Relaxed structures from a DFT study of Pt at the coincidence interface of Cu(111) with β-Si3N4(0001)

They can include metastable forms and reference structures, such as a clean host or a free molecule. Learned potentials proposed many of the starting structures, and made any amorphous part.

A periodic cell (Cu59N32PtSi24), relaxed in r2SCAN with the first 23 atoms held:
116
Lattice="7.5849 0 0 -3.7924 6.5687 0 0 0 25.8632" pbc="T T T"
N 2.398 0.211 22.353
N 6.218 1.977 22.353
Si 0.215 2.674 22.405
N 0.006 4.386 22.438
N 2.779 4.402 22.353
Si -1.581 5.061 22.405
Si 1.384 5.423 22.405
Si 2.376 1.151 23.797
Si 5.415 1.488 23.797
N 1.024 2.183 23.835
N 3.799 2.197 23.798
Si 3.604 3.951 23.797
N -2.411 4.607 23.835
N 1.406 6.37 23.835
Cu 0.073 2.855 25.473
Cu -1.353 5.094 25.473
Cu 1.299 5.21 25.473
Cu 3.699 0.677 25.832
Cu 5.165 2.87 25.832
Cu 2.532 3.043 25.832
Cu 1.276 0.68 25.851
Cu 6.373 0.77 25.851
Cu 3.747 5.14 25.851
Cu -0.003 4.382 1.67
Cu 1.256 2.207 1.943
Cu -2.52 4.378 1.947
Cu 1.251 6.561 1.947
Cu -0.002 0.004 2.006
Cu -1.227 2.211 1.968
Cu 3.789 2.192 1.982
Cu 2.487 4.41 1.962
Cu -1.272 6.524 1.961
Cu -0.011 1.469 4.024
Cu 2.505 1.451 4.007
Cu 5.051 1.46 4.011
Cu -1.265 3.664 3.981
Cu 1.227 3.659 3.972
Cu 3.773 3.66 4.008
Cu -2.538 5.833 4.025
Cu -0.014 5.819 3.977
Cu 2.504 5.842 4.023
Cu 2.493 2.919 6.049
Cu 1.228 0.727 6.079
Cu 3.766 0.724 6.051
Cu 6.298 0.731 6.078
Cu -0.027 2.926 6.071
Cu 5.034 2.925 6.059
Cu -1.285 5.107 6.072
Cu 1.231 5.103 6.064
Cu 3.768 5.113 6.071
Cu 2.482 0.011 8.13
Cu 5.009 0.009 8.102
Cu 1.223 2.181 8.124
Cu 3.757 2.187 8.105
Cu 6.281 2.188 8.144
Cu -0.038 4.377 8.132
Cu 2.501 4.356 8.117
Cu 5.019 4.386 8.122
Cu 3.753 6.566 8.151
Cu -0.035 1.506 10.242
Cu 2.5 1.492 10.205
Cu 4.986 1.485 10.219
Cu 1.183 3.618 10.176
Cu 3.793 3.614 10.212
Cu -1.306 3.668 10.165
Cu -0.083 5.833 10.159
Cu -2.521 5.854 10.224
Pt 2.448 5.808 10.282
Cu 3.786 0.651 12.247
Cu 1.2 0.886 12.246
Cu 2.442 2.995 12.245
Cu 6.251 0.647 12.302
Cu 5.141 2.968 12.26
Cu 3.994 5.109 12.257
N 0.008 4.397 13.496
Si 0.29 2.671 13.618
Si -1.629 5.02 13.615
Si 1.369 5.491 13.619
N 2.439 0.167 13.651
N 6.253 2.049 13.667
N 2.72 4.404 13.653
N 3.803 2.203 14.994
Si 2.426 1.153 15.076
Si 5.4 1.536 15.085
N 1.039 2.187 15.123
Si 3.581 3.922 15.076
N -2.415 4.607 15.123
N 1.407 6.385 15.122
N 0.009 4.391 16.523
N 2.402 0.23 16.552
N 6.211 1.974 16.558
Si 0.209 2.676 16.559
N 2.794 4.401 16.553
Si -1.575 5.077 16.558
Si 1.395 5.42 16.559
Si 2.415 1.171 18.004
Si 5.386 1.514 18.007
N 1.013 2.185 18.015
N 3.802 2.2 17.991
Si 3.603 3.916 18.004
N -2.403 4.624 18.014
N 1.416 6.361 18.015
N 2.393 0.226 19.459
N 6.213 1.966 19.461
Si 0.208 2.674 19.472
N 0.008 4.388 19.472
N 2.796 4.404 19.459
Si -1.577 5.073 19.472
Si 1.392 5.418 19.472
Si 2.41 1.171 20.91
Si 5.383 1.507 20.91
N 1.011 2.186 20.926
N 3.799 2.198 20.931
Si 3.605 3.915 20.909
N -2.401 4.618 20.925
N 1.41 6.357 20.926

A periodic cell (Cu59N32PtSi24), relaxed in r2SCAN with the first 23 atoms held:
116
Lattice="7.5849 0 0 -3.7924 6.5687 0 0 0 25.8632" pbc="T T T"
N 2.398 0.211 22.353
N 6.218 1.977 22.353
Si 0.215 2.674 22.405
N 0.006 4.386 22.438
N 2.779 4.402 22.353
Si -1.581 5.061 22.405
Si 1.384 5.423 22.405
Si 2.376 1.151 23.797
Si 5.415 1.488 23.797
N 1.024 2.183 23.835
N 3.799 2.197 23.798
Si 3.604 3.951 23.797
N -2.411 4.607 23.835
N 1.406 6.37 23.835
Cu 0.073 2.855 25.473
Cu -1.353 5.094 25.473
Cu 1.299 5.21 25.473
Cu 3.699 0.677 25.832
Cu 5.165 2.87 25.832
Cu 2.532 3.043 25.832
Cu 1.276 0.68 25.851
Cu 6.373 0.77 25.851
Cu 3.747 5.14 25.851
Cu 0.001 4.387 1.668
Cu 1.261 2.211 1.94
Cu -2.513 4.383 1.942
Cu 1.256 6.566 1.946
Cu 0.002 0.008 2.002
Cu -1.221 2.215 1.963
Cu 3.794 2.198 1.977
Cu 2.49 4.415 1.957
Cu -1.267 6.527 1.959
Cu 0 1.477 4.017
Cu 2.516 1.458 3.995
Cu 5.059 1.468 4.006
Cu -1.255 3.673 3.972
Cu 1.237 3.668 3.966
Cu 3.783 3.668 3.996
Cu -2.53 5.84 4.019
Cu -0.005 5.827 3.974
Cu 2.514 5.848 4.016
Cu 3.78 0.732 6.048
Cu 2.51 2.927 6.029
Cu 5.048 2.939 6.045
Cu 1.253 0.738 6.063
Cu 6.314 0.739 6.063
Cu -0.014 2.939 6.059
Cu -1.272 5.117 6.069
Cu 1.246 5.115 6.057
Cu 3.783 5.122 6.058
Cu 2.508 0.017 8.141
Cu 5.045 0.014 8.102
Cu 7.573 0.009 8.121
Cu 1.244 2.199 8.092
Cu 3.769 2.201 8.09
Cu 6.293 2.201 8.115
Cu -0.02 4.399 8.13
Cu 2.52 4.375 8.097
Cu 5.027 4.4 8.12
Cu 1.217 3.656 10.14
Cu 2.508 5.77 10.132
Cu -0.029 1.503 10.162
Cu 2.481 1.51 10.174
Cu 4.982 1.485 10.153
Cu 3.786 3.639 10.196
Cu -1.287 3.689 10.151
Cu -2.525 5.861 10.223
Cu 0 5.856 10.18
Pt 6.154 0.54 12.192
Cu 3.631 0.77 12.218
Cu 1.129 0.907 12.24
Cu 2.401 3.011 12.228
Cu 3.946 5.101 12.242
Cu 5.144 3.007 12.252
N 0.023 4.439 13.478
N 2.382 0.177 13.647
Si 0.283 2.706 13.627
Si -1.626 5.027 13.612
Si 1.422 5.505 13.628
N 6.231 2.106 13.688
N 2.716 4.355 13.668
N 3.792 2.187 15.01
Si 2.402 1.152 15.076
Si 5.388 1.536 15.098
N 1.025 2.199 15.125
Si 3.583 3.903 15.086
N -2.414 4.599 15.119
N 1.415 6.385 15.134
N 0.005 4.395 16.526
N 2.385 0.229 16.552
N 6.204 1.98 16.567
Si 0.2 2.68 16.565
N 2.793 4.396 16.558
Si -1.582 5.077 16.558
Si 1.396 5.418 16.565
Si 2.409 1.169 18.004
Si 5.382 1.513 18.013
N 1.008 2.186 18.017
N 3.797 2.197 17.997
Si 3.6 3.913 18.008
N -2.405 4.62 18.015
N 1.415 6.36 18.02
N 2.389 0.225 19.459
N 6.21 1.966 19.465
Si 0.205 2.674 19.475
N 0.006 4.388 19.474
N 2.794 4.403 19.462
Si -1.579 5.071 19.472
Si 1.391 5.417 19.475
Si 2.409 1.17 20.91
Si 5.382 1.507 20.912
N 1.011 2.186 20.927
N 3.798 2.197 20.933
Si 3.604 3.914 20.911
N -2.402 4.617 20.926
N 1.409 6.357 20.927

A periodic cell (Cu59N32PtSi24), relaxed in r2SCAN with the first 23 atoms held:
116
Lattice="7.5849 0 0 -3.7924 6.5687 0 0 0 25.8632" pbc="T T T"
N 2.398 0.211 22.353
N 6.218 1.977 22.353
Si 0.215 2.674 22.405
N 0.006 4.386 22.438
N 2.779 4.402 22.353
Si -1.581 5.061 22.405
Si 1.384 5.423 22.405
Si 2.376 1.151 23.797
Si 5.415 1.488 23.797
N 1.024 2.183 23.835
N 3.799 2.197 23.798
Si 3.604 3.951 23.797
N -2.411 4.607 23.835
N 1.406 6.37 23.835
Cu 0.073 2.855 25.473
Cu -1.353 5.094 25.473
Cu 1.299 5.21 25.473
Cu 3.699 0.677 25.832
Cu 5.165 2.87 25.832
Cu 2.532 3.043 25.832
Cu 1.276 0.68 25.851
Cu 6.373 0.77 25.851
Cu 3.747 5.14 25.851
Cu 0.012 4.39 1.668
Cu 5.058 0 1.945
Cu 1.272 2.214 1.945
Cu -2.504 4.387 1.942
Cu 0.011 0.011 2.006
Cu -1.208 2.219 1.959
Cu 3.805 2.201 1.981
Cu 2.502 4.418 1.962
Cu -1.258 6.531 1.963
Cu 0.017 1.484 4.02
Cu 2.535 1.467 4.005
Cu 5.083 1.475 4.006
Cu -1.236 3.678 3.97
Cu 1.258 3.675 3.972
Cu 3.802 3.676 4.006
Cu -2.512 5.847 4.021
Cu 0.017 5.834 3.975
Cu 2.533 5.856 4.025
Cu 3.812 0.743 6.046
Cu 2.534 2.947 6.048
Cu 1.271 0.749 6.066
Cu 6.339 0.751 6.079
Cu 0.013 2.949 6.059
Cu 5.076 2.947 6.051
Cu -1.245 5.126 6.059
Cu 1.274 5.127 6.069
Cu 3.806 5.136 6.075
Cu 2.535 0.015 8.104
Cu 5.084 0.028 8.121
Cu -1.249 2.211 8.133
Cu 1.26 2.218 8.092
Cu 3.823 2.221 8.082
Cu -2.517 4.414 8.118
Cu 0.015 4.406 8.121
Cu 2.554 4.414 8.14
Cu 0.013 0.025 8.16
Cu -0.02 1.519 10.247
Pt 2.557 1.521 10.219
Cu 5.101 1.49 10.21
Cu -1.238 3.699 10.159
Cu 1.253 3.718 10.161
Cu 3.855 3.708 10.209
Cu -2.505 5.848 10.243
Cu 0.039 5.841 10.152
Cu 2.536 5.857 10.238
Cu 5.168 2.998 12.245
Cu 3.832 0.591 12.272
Cu 6.262 0.621 12.258
Cu 1.17 0.87 12.297
Cu 2.461 3.01 12.271
Cu 3.942 5.124 12.26
N 0.002 4.38 13.496
Si 0.268 2.655 13.631
Si -1.635 5.003 13.622
Si 1.354 5.496 13.618
N 2.434 0.147 13.662
N 6.231 2.046 13.661
N 2.703 4.4 13.66
N 3.788 2.195 14.995
Si 2.415 1.139 15.081
Si 5.386 1.53 15.083
N 1.026 2.172 15.128
Si 3.568 3.912 15.081
N -2.427 4.596 15.127
N 1.399 6.379 15.128
N 0 4.384 16.523
N 2.393 0.221 16.557
N 6.199 1.971 16.556
Si 0.198 2.669 16.563
N 2.784 4.394 16.557
Si -1.585 5.069 16.561
Si 1.387 5.415 16.561
Si 2.407 1.165 18.006
Si 5.378 1.509 18.007
N 1.005 2.179 18.017
N 3.793 2.195 17.992
Si 3.595 3.91 18.006
N -2.41 4.617 18.017
N 1.409 6.357 18.017
N 2.388 0.223 19.461
N 6.207 1.964 19.46
Si 0.203 2.671 19.473
N 0.003 4.385 19.472
N 2.791 4.401 19.461
Si -1.581 5.069 19.473
Si 1.388 5.415 19.474
Si 2.407 1.169 20.91
Si 5.381 1.506 20.911
N 1.009 2.185 20.925
N 3.797 2.196 20.931
Si 3.603 3.913 20.91
N -2.403 4.616 20.926
N 1.408 6.356 20.926

A periodic cell (Cu59N32PtSi24), relaxed in r2SCAN with the first 23 atoms held:
116
Lattice="7.5849 0 0 -3.7924 6.5687 0 0 0 25.8632" pbc="T T T"
N 2.398 0.211 22.353
N 6.218 1.977 22.353
Si 0.215 2.674 22.405
N 0.006 4.386 22.438
N 2.779 4.402 22.353
Si -1.581 5.061 22.405
Si 1.384 5.423 22.405
Si 2.376 1.151 23.797
Si 5.415 1.488 23.797
N 1.024 2.183 23.835
N 3.799 2.197 23.798
Si 3.604 3.951 23.797
N -2.411 4.607 23.835
N 1.406 6.37 23.835
Cu 0.073 2.855 25.473
Cu -1.353 5.094 25.473
Cu 1.299 5.21 25.473
Cu 3.699 0.677 25.832
Cu 5.165 2.87 25.832
Cu 2.532 3.043 25.832
Cu 1.276 0.68 25.851
Cu 6.373 0.77 25.851
Cu 3.747 5.14 25.851
Cu 0.003 4.384 1.669
Cu 1.264 2.207 1.946
Cu -2.512 4.38 1.946
Cu 1.258 6.563 1.947
Cu 0.003 0.005 2.004
Cu -1.22 2.212 1.968
Cu 3.795 2.194 1.982
Cu 2.494 4.411 1.964
Cu -1.267 6.525 1.962
Cu 0.001 1.47 4.025
Cu 2.519 1.454 4.009
Cu 5.062 1.462 4.015
Cu -1.254 3.667 3.977
Cu 1.24 3.663 3.974
Cu 3.785 3.663 4.009
Cu -2.53 5.837 4.026
Cu -0.002 5.823 3.975
Cu 2.517 5.846 4.023
Cu 1.249 0.736 6.076
Cu 3.784 0.727 6.061
Cu 6.313 0.734 6.081
Cu -0.014 2.93 6.064
Cu 2.512 2.927 6.051
Cu 5.05 2.931 6.06
Cu -1.273 5.114 6.064
Cu 1.249 5.116 6.063
Cu 3.78 5.117 6.075
Cu 2.503 0.014 8.136
Cu 5.047 0.013 8.132
Cu 1.247 2.175 8.103
Cu 3.779 2.192 8.115
Cu 6.296 2.185 8.142
Cu -0.037 4.397 8.099
Cu 2.53 4.393 8.124
Cu 5.032 4.39 8.126
Cu 7.565 0.003 8.152
Cu -0.049 1.443 10.237
Cu 2.54 1.451 10.219
Cu 5.019 1.458 10.22
Pt 1.217 3.648 10.209
Cu 3.819 3.637 10.225
Cu -1.311 3.669 10.171
Cu -2.529 5.847 10.231
Cu -0.03 5.858 10.168
Cu 2.517 5.85 10.248
Cu 1.187 0.867 12.249
Cu 3.797 0.641 12.259
Cu 6.25 0.612 12.262
Cu 2.483 2.958 12.301
Cu 5.149 2.975 12.262
Cu 3.95 5.12 12.255
N 0.007 4.394 13.504
N 2.431 0.162 13.65
Si 0.285 2.668 13.619
Si -1.628 5.013 13.616
Si 1.366 5.495 13.618
N 6.252 2.046 13.658
N 2.719 4.407 13.663
N 3.801 2.202 14.989
Si 2.423 1.15 15.076
Si 5.401 1.534 15.078
N 1.037 2.184 15.122
Si 3.581 3.922 15.082
N -2.415 4.605 15.124
N 1.406 6.385 15.124
N 0.01 4.39 16.524
N 2.402 0.228 16.552
N 6.209 1.975 16.554
Si 0.208 2.675 16.559
N 2.793 4.4 16.556
Si -1.575 5.076 16.559
Si 1.395 5.42 16.559
Si 2.415 1.17 18.004
Si 5.386 1.514 18.005
N 1.012 2.183 18.015
N 3.801 2.2 17.99
Si 3.603 3.915 18.006
N -2.403 4.623 18.014
N 1.416 6.361 18.016
N 2.393 0.226 19.459
N 6.212 1.966 19.46
Si 0.208 2.674 19.472
N 0.008 4.388 19.471
N 2.795 4.404 19.46
Si -1.576 5.072 19.472
Si 1.392 5.418 19.472
Si 2.41 1.171 20.91
Si 5.383 1.507 20.91
N 1.011 2.186 20.925
N 3.799 2.197 20.931
Si 3.605 3.915 20.91
N -2.401 4.618 20.925
N 1.41 6.357 20.926

A periodic cell (Cu59N32PtSi24), relaxed in r2SCAN with the first 23 atoms held:
116
Lattice="7.5849 0 0 -3.7924 6.5687 0 0 0 25.8632" pbc="T T T"
N 2.398 0.211 22.353
N 6.218 1.977 22.353
Si 0.215 2.674 22.405
N 0.006 4.386 22.438
N 2.779 4.402 22.353
Si -1.581 5.061 22.405
Si 1.384 5.423 22.405
Si 2.376 1.151 23.797
Si 5.415 1.488 23.797
N 1.024 2.183 23.835
N 3.799 2.197 23.798
Si 3.604 3.951 23.797
N -2.411 4.607 23.835
N 1.406 6.37 23.835
Cu 0.073 2.855 25.473
Cu -1.353 5.094 25.473
Cu 1.299 5.21 25.473
Cu 3.699 0.677 25.832
Cu 5.165 2.87 25.832
Cu 2.532 3.043 25.832
Cu 1.276 0.68 25.851
Cu 6.373 0.77 25.851
Cu 3.747 5.14 25.851
Cu 0.002 4.369 1.669
Cu 1.263 2.194 1.947
Cu -2.516 4.366 1.947
Cu 1.257 6.548 1.942
Cu -1.222 2.198 1.966
Cu 3.793 2.179 1.981
Cu 2.493 4.397 1.965
Cu -1.268 6.509 1.956
Cu 3.794 6.562 2.005
Cu -0.001 1.446 4.026
Cu 2.517 1.427 4.005
Cu 5.06 1.436 4.01
Cu -1.256 3.639 3.975
Cu 1.239 3.637 3.975
Cu 3.784 3.636 4.007
Cu -2.53 5.811 4.022
Cu -0.003 5.795 3.97
Cu 2.513 5.819 4.022
Cu 2.509 2.887 6.047
Cu 1.247 0.696 6.071
Cu 3.782 0.685 6.051
Cu 6.311 0.695 6.079
Cu -0.015 2.893 6.068
Cu 5.049 2.889 6.057
Cu -1.271 5.07 6.059
Cu 1.246 5.073 6.065
Cu 3.78 5.08 6.068
Cu 1.241 2.142 8.111
Cu 3.77 2.139 8.104
Cu 6.299 2.135 8.146
Cu -0.025 4.337 8.127
Cu 2.517 4.34 8.126
Cu 5.033 4.335 8.11
Cu -1.292 6.524 8.118
Cu 1.249 6.526 8.125
Cu 3.77 6.525 8.146
Cu 1.206 3.616 10.127
Cu -0.019 1.425 10.237
Cu 2.495 1.385 10.158
Cu 5.015 1.399 10.204
Cu -1.288 3.603 10.168
Cu 3.797 3.577 10.174
Cu -2.548 5.76 10.189
Cu -0.022 5.782 10.158
Cu 2.494 5.777 10.223
Cu 1.171 0.617 12.216
Cu 3.784 0.608 12.25
Cu 6.239 0.568 12.228
Pt 2.305 2.854 12.229
Cu 3.921 5.007 12.232
Cu 5.125 2.895 12.259
N -0.034 4.417 13.53
N 6.313 2.011 13.626
Si 0.326 2.717 13.624
Si -1.663 5.023 13.629
Si 1.319 5.519 13.625
N 2.437 0.155 13.678
N 2.678 4.425 13.676
N 3.82 2.211 14.986
Si 2.434 1.164 15.078
Si 5.428 1.546 15.061
N 1.049 2.202 15.133
Si 3.566 3.921 15.091
N -2.438 4.613 15.133
N 1.405 6.401 15.127
N 6.217 1.983 16.55
N 0.004 4.402 16.525
N 2.403 0.239 16.554
Si 0.213 2.686 16.563
N 2.782 4.404 16.563
Si -1.581 5.087 16.559
Si 1.389 5.433 16.56
Si 2.415 1.177 18.005
Si 5.387 1.523 17.999
N 1.014 2.193 18.019
N 3.802 2.208 17.989
Si 3.6 3.923 18.008
N -2.407 4.632 18.015
N 1.416 6.37 18.017
N 2.393 0.231 19.459
N 6.212 1.972 19.459
Si 0.207 2.679 19.474
N 0.007 4.394 19.472
N 2.794 4.409 19.462
Si -1.577 5.078 19.472
Si 1.391 5.425 19.472
Si 2.41 1.173 20.911
Si 5.383 1.51 20.908
N 1.011 2.188 20.927
N 3.799 2.2 20.931
Si 3.605 3.917 20.91
N -2.401 4.621 20.924
N 1.41 6.36 20.927

A periodic cell (Cu60N32PtSi24), relaxed in r2SCAN with the first 23 atoms held:
117
Lattice="7.5849 0 0 -3.7924 6.5687 0 0 0 25.8632" pbc="T T T"
N 2.398 0.211 22.353
N 6.218 1.977 22.353
Si 0.215 2.674 22.405
N 0.006 4.386 22.438
N 2.779 4.402 22.353
Si -1.581 5.061 22.405
Si 1.384 5.423 22.405
Si 2.376 1.151 23.797
Si 5.415 1.488 23.797
N 1.024 2.183 23.835
N 3.799 2.197 23.798
Si 3.604 3.951 23.797
N -2.411 4.607 23.835
N 1.406 6.37 23.835
Cu 0.073 2.855 25.473
Cu -1.353 5.094 25.473
Cu 1.299 5.21 25.473
Cu 3.699 0.677 25.832
Cu 5.165 2.87 25.832
Cu 2.532 3.043 25.832
Cu 1.276 0.68 25.851
Cu 6.373 0.77 25.851
Cu 3.747 5.14 25.851
Cu 0.033 4.386 1.655
Cu -1.184 2.218 1.938
Cu 1.294 2.208 1.928
Cu -2.481 4.384 1.911
Cu 2.519 4.415 1.937
Cu -1.237 6.525 1.934
Cu 1.282 6.565 1.92
Cu 0.029 0.009 1.981
Cu 3.827 2.193 1.958
Cu -1.196 3.677 3.927
Cu 1.294 3.67 3.927
Cu 3.842 3.667 3.945
Cu 0.052 5.833 3.933
Cu 0.056 1.472 3.982
Cu 2.578 1.456 3.968
Cu 5.119 1.467 3.974
Cu -2.464 5.843 3.955
Cu 2.566 5.854 3.965
Cu 3.883 5.146 5.948
Cu 1.34 0.723 6.004
Cu 3.867 0.741 6.033
Cu 6.392 0.729 6.02
Cu 0.067 2.934 5.988
Cu 2.596 2.933 5.967
Cu 5.124 2.94 5.986
Cu -1.184 5.133 5.994
Cu 1.328 5.133 5.983
Cu 2.693 4.45 7.921
Cu -1.204 2.17 8.023
Cu 1.354 2.153 7.974
Cu -2.455 4.431 7.987
Cu 0.092 4.406 7.992
Cu 0.099 0.025 8.093
Cu 2.625 0.013 8.125
Cu 5.145 0.01 8.104
Cu 3.867 2.221 8.071
Cu 1.581 3.677 9.756
Cu -1.253 3.685 9.895
Cu 0.078 1.525 10.123
Cu 3.948 3.7 10.115
Cu 2.645 1.487 10.174
Cu 5.097 1.465 10.181
Cu 0.122 5.769 10.178
Cu -2.41 5.885 10.211
Cu 2.648 5.888 10.172
Pt 0.335 3.531 11.727
Cu 3.822 0.623 12.247
Cu 6.272 0.65 12.243
Cu 1.232 0.955 12.205
Cu 2.786 3.014 12.194
Cu 5.285 3.062 12.177
Cu 3.982 5.187 12.229
Si -1.703 5.089 13.648
N 2.394 0.232 13.654
N 6.153 2.008 13.736
N -0.045 4.438 13.697
N 2.725 4.463 13.665
Si 1.364 5.533 13.655
Si 0.129 2.656 13.806
Si 2.395 1.169 15.107
Si 5.319 1.54 15.15
N 3.744 2.235 15.056
Si 3.543 3.956 15.099
N 0.997 2.182 15.188
N -2.459 4.644 15.154
N 1.356 6.396 15.175
N 2.38 0.236 16.574
N 6.169 1.989 16.599
Si 0.166 2.682 16.623
N -0.028 4.393 16.568
N 2.754 4.414 16.581
Si -1.609 5.087 16.586
Si 1.356 5.426 16.597
Si 2.396 1.173 18.026
Si 5.354 1.521 18.044
N 0.991 2.182 18.048
N 3.773 2.208 18.02
Si 3.573 3.923 18.022
N -2.434 4.63 18.035
N 1.383 6.37 18.047
N 2.38 0.224 19.472
N 6.196 1.972 19.483
Si 0.191 2.677 19.499
N -0.011 4.388 19.489
N 2.774 4.408 19.477
Si -1.594 5.073 19.485
Si 1.372 5.42 19.493
Si 2.405 1.171 20.918
Si 5.371 1.509 20.926
N 1.008 2.186 20.934
N 3.79 2.199 20.939
Si 3.597 3.914 20.916
N -2.411 4.617 20.933
N 1.398 6.362 20.937

A slab (Cu59N32PtSi24), relaxed in r2SCAN with the first 23 atoms held:
116
Lattice="7.5849 0 0 -3.7924 6.5687 0 0 0 37.65" pbc="T T F"
N 2.398 0.211 15.464
N 6.218 1.977 15.464
Si 0.215 2.674 15.516
N 0.006 4.386 15.549
N 2.779 4.402 15.464
Si -1.581 5.061 15.516
Si 1.384 5.423 15.516
Si 2.376 1.151 16.909
Si 5.415 1.488 16.909
N 1.024 2.183 16.947
N 3.798 2.197 16.91
Si 3.604 3.951 16.909
N -2.411 4.607 16.947
N 1.406 6.37 16.947
Cu 0.073 2.856 18.585
Cu -1.353 5.094 18.585
Cu 1.298 5.21 18.585
Cu 3.698 0.677 18.944
Cu 5.165 2.87 18.944
Cu 2.532 3.043 18.944
Cu 1.276 0.68 18.962
Cu 6.373 0.77 18.962
Cu 3.747 5.14 18.962
N 0.006 4.386 6.497
N 2.366 0.26 6.712
N 6.191 1.925 6.712
N 2.837 4.405 6.712
Si -0.025 2.71 6.967
Si 1.473 5.198 6.967
Si -1.431 5.252 6.967
Si 2.403 1.184 8.116
Si 5.373 1.495 8.116
Si 3.619 3.911 8.116
N 3.798 2.197 8.156
N 1.031 2.269 8.218
N -2.34 4.557 8.218
N 1.327 6.333 8.218
N 2.35 0.248 9.64
N 6.21 1.916 9.64
N 0.006 4.386 9.645
N 2.835 4.426 9.64
Si 0.184 2.659 9.695
Si -1.579 5.096 9.695
Si 1.412 5.404 9.695
Si 2.412 1.171 11.101
Si 5.38 1.509 11.101
N 1.013 2.193 11.132
N 3.798 2.197 11.111
Si 3.603 3.911 11.101
N -2.397 4.611 11.132
N 1.402 6.355 11.132
N 2.387 0.226 12.563
N 6.211 1.96 12.563
Si 0.203 2.672 12.588
N 0.006 4.386 12.589
N 2.797 4.404 12.563
Si -1.577 5.073 12.588
Si 1.392 5.414 12.588
Si 2.409 1.169 14.017
Si 5.383 1.508 14.017
N 1.01 2.185 14.038
N 3.798 2.197 14.043
Si 3.603 3.913 14.017
N -2.403 4.617 14.038
N 1.41 6.357 14.038
Cu 0.007 4.388 20.655
Cu -1.213 2.215 20.941
Cu 1.269 2.21 20.927
Cu -2.508 4.383 20.926
Cu 2.498 4.416 20.941
Cu -1.265 6.528 20.94
Cu 1.26 6.568 20.928
Cu 0.006 0.009 20.98
Cu 3.8 2.197 20.957
Cu 0.007 1.476 23.006
Cu 2.528 1.459 22.987
Cu 5.072 1.472 22.991
Cu -1.246 3.67 22.959
Cu 1.251 3.669 22.957
Cu 3.789 3.668 22.987
Cu -2.523 5.844 23.007
Cu 0.004 5.831 22.959
Cu 2.526 5.851 23.005
Cu 3.799 0.737 25.04
Cu 0.004 2.936 25.049
Cu 2.525 2.93 25.037
Cu 5.061 2.939 25.039
Cu -1.261 5.118 25.046
Cu 1.261 5.123 25.048
Cu 1.262 0.746 25.063
Cu 6.323 0.74 25.065
Cu 3.794 5.123 25.062
Cu -0.001 0.014 27.131
Cu 2.528 0.014 27.102
Cu 5.057 0.016 27.117
Cu -1.266 2.204 27.107
Cu 1.265 2.199 27.109
Cu 3.798 2.199 27.101
Cu -2.527 4.394 27.112
Cu -0.017 4.402 27.105
Cu 2.534 4.396 27.099
Cu 2.54 1.434 29.16
Cu -0.017 1.468 29.195
Cu 5.077 1.464 29.162
Cu -1.276 3.673 29.204
Cu 3.833 3.674 29.161
Cu -2.502 5.841 29.182
Cu -0.014 5.86 29.204
Cu 2.529 5.871 29.196
Pt 1.248 3.676 29.266
Cu 1.284 0.726 31.154
Cu 6.345 0.73 31.177
Cu 3.828 0.769 31.169
Cu 2.631 2.877 31.202
Cu 5.054 2.892 31.17
Cu 3.828 5.118 31.155
